Relaxed structures: Pm-3m MgPd(110) on P21/m ZrS3(001)

4 cells of MgPd(110) on 3 of ZrS3(001), with [001] along [1-10]; the film is strained by +0.2% and +0.2% in the plane and +0.0% along its normal. The learned potential PET-MAD placed the film on the substrate, for up to three pairs of terminations. DFT then relaxed up to 6 Å on each side of the interface, with the rest of the substrate held and the rest of the film rigid, and the same atoms of each slab alone.

The interface (24 Mg, 24 Pd, 54 S and 18 Zr atoms), relaxed in r2SCAN+rVV10:
120
Lattice="3.6367 5.1429 0 -7.2734 5.1429 0 0 0 50.4" pbc="T T F"
S -2.734 1.978 6.63
S 0.903 1.978 6.63
S -6.364 5.057 6.623
S -2.727 5.057 6.623
S 0.91 5.057 6.623
S -2.734 7.121 6.63
Zr -0.911 0.947 8.198
Zr -4.548 6.089 8.198
Zr -0.911 6.089 8.198
S -4.546 3.519 9.111
S -0.909 3.518 9.111
S -4.546 8.661 9.111
S -6.365 6.085 10.063
S -2.728 6.085 10.063
S 0.908 6.085 10.063
Zr -2.727 3.515 10.974
Zr 0.909 3.515 10.974
Zr -2.727 8.658 10.974
S -0.909 2.474 12.534
S -4.546 7.617 12.534
S -0.909 7.617 12.534
S -4.546 4.537 12.554
S -0.909 4.537 12.554
S 2.728 4.537 12.554
S -2.727 3.149 15.593
S 0.909 3.149 15.593
S -6.364 6.229 15.573
S -2.727 6.229 15.573
S 0.909 6.229 15.573
S -2.727 8.292 15.593
Zr -0.909 2.108 17.153
Zr -4.546 7.251 17.153
Zr -0.909 7.251 17.153
S -4.546 4.681 18.05
S -0.909 4.681 18.05
S 2.728 4.681 18.05
S -2.727 2.108 19.023
S 0.909 2.108 19.023
S -2.727 7.251 19.023
Zr -6.364 4.681 19.92
Zr -2.727 4.681 19.92
Zr 0.909 4.681 19.92
S -4.546 3.64 21.48
S -0.909 3.64 21.48
S -4.546 5.703 21.5
S -0.909 5.703 21.5
S 2.728 5.703 21.5
S -4.546 8.783 21.48
S -2.727 2.251 24.52
S 0.909 2.251 24.52
S -2.727 4.315 24.54
S 0.909 4.315 24.54
S -2.727 7.394 24.52
S -2.727 9.458 24.54
Zr -4.546 3.274 26.1
Zr -0.909 3.274 26.1
Zr -4.546 8.417 26.1
S -0.947 0.716 27.04
S -4.556 5.842 27.033
S -0.851 5.843 27.029
S 0.924 3.28 27.941
S -2.747 3.263 27.96
S -2.719 8.431 27.961
Zr -2.66 5.83 28.832
Zr -6.433 5.871 28.884
Zr 0.928 5.857 29.002
S -0.912 4.39 30.245
S -4.529 6.981 30.271
S -0.861 2.225 30.403
S 2.712 4.604 30.461
S -4.498 4.836 30.479
S -0.963 7.067 30.488
Mg -2.783 2.178 32.46
Mg -6.44 4.751 32.512
Mg -0.983 4.8 32.662
Mg -4.604 7.343 32.716
Pd -0.068 2.16 32.83
Pd 1.775 4.791 32.812
Pd -3.725 4.684 32.877
Pd -1.873 7.359 32.851
Pd -1.893 3.451 34.84
Pd 0 6.034 34.844
Mg 0.866 3.465 34.941
Pd -5.533 6.024 34.858
Pd -3.638 8.607 34.869
Mg -0.949 0.887 34.951
Mg -4.588 3.446 34.986
Mg -2.769 6.025 34.956
Mg -2.758 2.168 37.117
Pd -0.039 2.172 37.144
Mg -6.395 4.742 37.125
Mg -0.937 4.737 37.097
Pd 1.798 4.735 37.145
Mg -4.583 7.312 37.103
Pd -3.674 4.747 37.153
Pd -1.845 7.3 37.155
Mg -0.936 0.879 39.342
Mg -4.573 3.45 39.342
Pd -1.845 3.45 39.342
Mg 0.882 3.45 39.342
Pd -5.482 6.022 39.342
Mg -2.754 6.022 39.342
Pd -0.027 6.022 39.342
Pd -3.664 8.593 39.342
Mg -2.755 2.167 41.526
Mg -6.391 4.738 41.526
Mg -0.936 4.738 41.526
Mg -4.573 7.31 41.526
Pd -0.027 2.166 41.556
Pd -3.664 4.737 41.556
Pd 1.791 4.737 41.556
Pd -1.846 7.309 41.556
Pd -1.849 3.458 43.615
Pd -5.486 6.029 43.615
Pd -0.031 6.029 43.615
Pd -3.668 8.6 43.615
Mg -0.94 0.887 43.838
Mg -4.577 3.459 43.838
Mg 0.878 3.459 43.838
Mg -2.758 6.03 43.838

The strained slab of Pm-3m MgPd(110) alone (24 Mg and 24 Pd atoms), relaxed in r2SCAN+rVV10:
48
Lattice="3.6367 5.1429 0 -7.2734 5.1429 0 0 0 25.6" pbc="T T F"
Mg -2.743 2.173 7.128
Mg -6.38 4.745 7.128
Mg -0.924 4.745 7.128
Mg -4.561 7.316 7.128
Pd -0.015 2.173 7.426
Pd -3.652 4.745 7.426
Pd 1.803 4.745 7.426
Pd -1.833 7.316 7.426
Pd -1.832 3.457 9.446
Pd -5.468 6.028 9.446
Pd -0.013 6.028 9.446
Pd -3.65 8.6 9.446
Mg -0.922 0.885 9.518
Mg -4.559 3.457 9.518
Mg 0.896 3.457 9.518
Mg -2.741 6.028 9.518
Mg -2.74 2.17 11.68
Pd -0.013 2.17 11.715
Mg -6.377 4.742 11.68
Pd -3.649 4.742 11.715
Mg -0.922 4.742 11.68
Pd 1.806 4.742 11.715
Mg -4.559 7.313 11.68
Pd -1.831 7.313 11.715
Mg -0.921 0.883 13.905
Mg -4.558 3.455 13.905
Pd -1.831 3.455 13.905
Mg 0.897 3.455 13.905
Pd -5.467 6.026 13.905
Mg -2.74 6.026 13.905
Pd -0.012 6.026 13.905
Pd -3.649 8.598 13.905
Mg -2.74 2.171 16.089
Pd -0.013 2.17 16.119
Mg -6.377 4.743 16.089
Pd -3.649 4.742 16.119
Mg -0.922 4.743 16.089
Pd 1.806 4.742 16.119
Mg -4.558 7.314 16.089
Pd -1.831 7.313 16.119
Pd -1.835 3.462 18.178
Pd -5.471 6.033 18.178
Pd -0.016 6.033 18.178
Pd -3.653 8.605 18.178
Mg -0.925 0.892 18.401
Mg -4.562 3.463 18.401
Mg 0.893 3.463 18.401
Mg -2.744 6.035 18.401
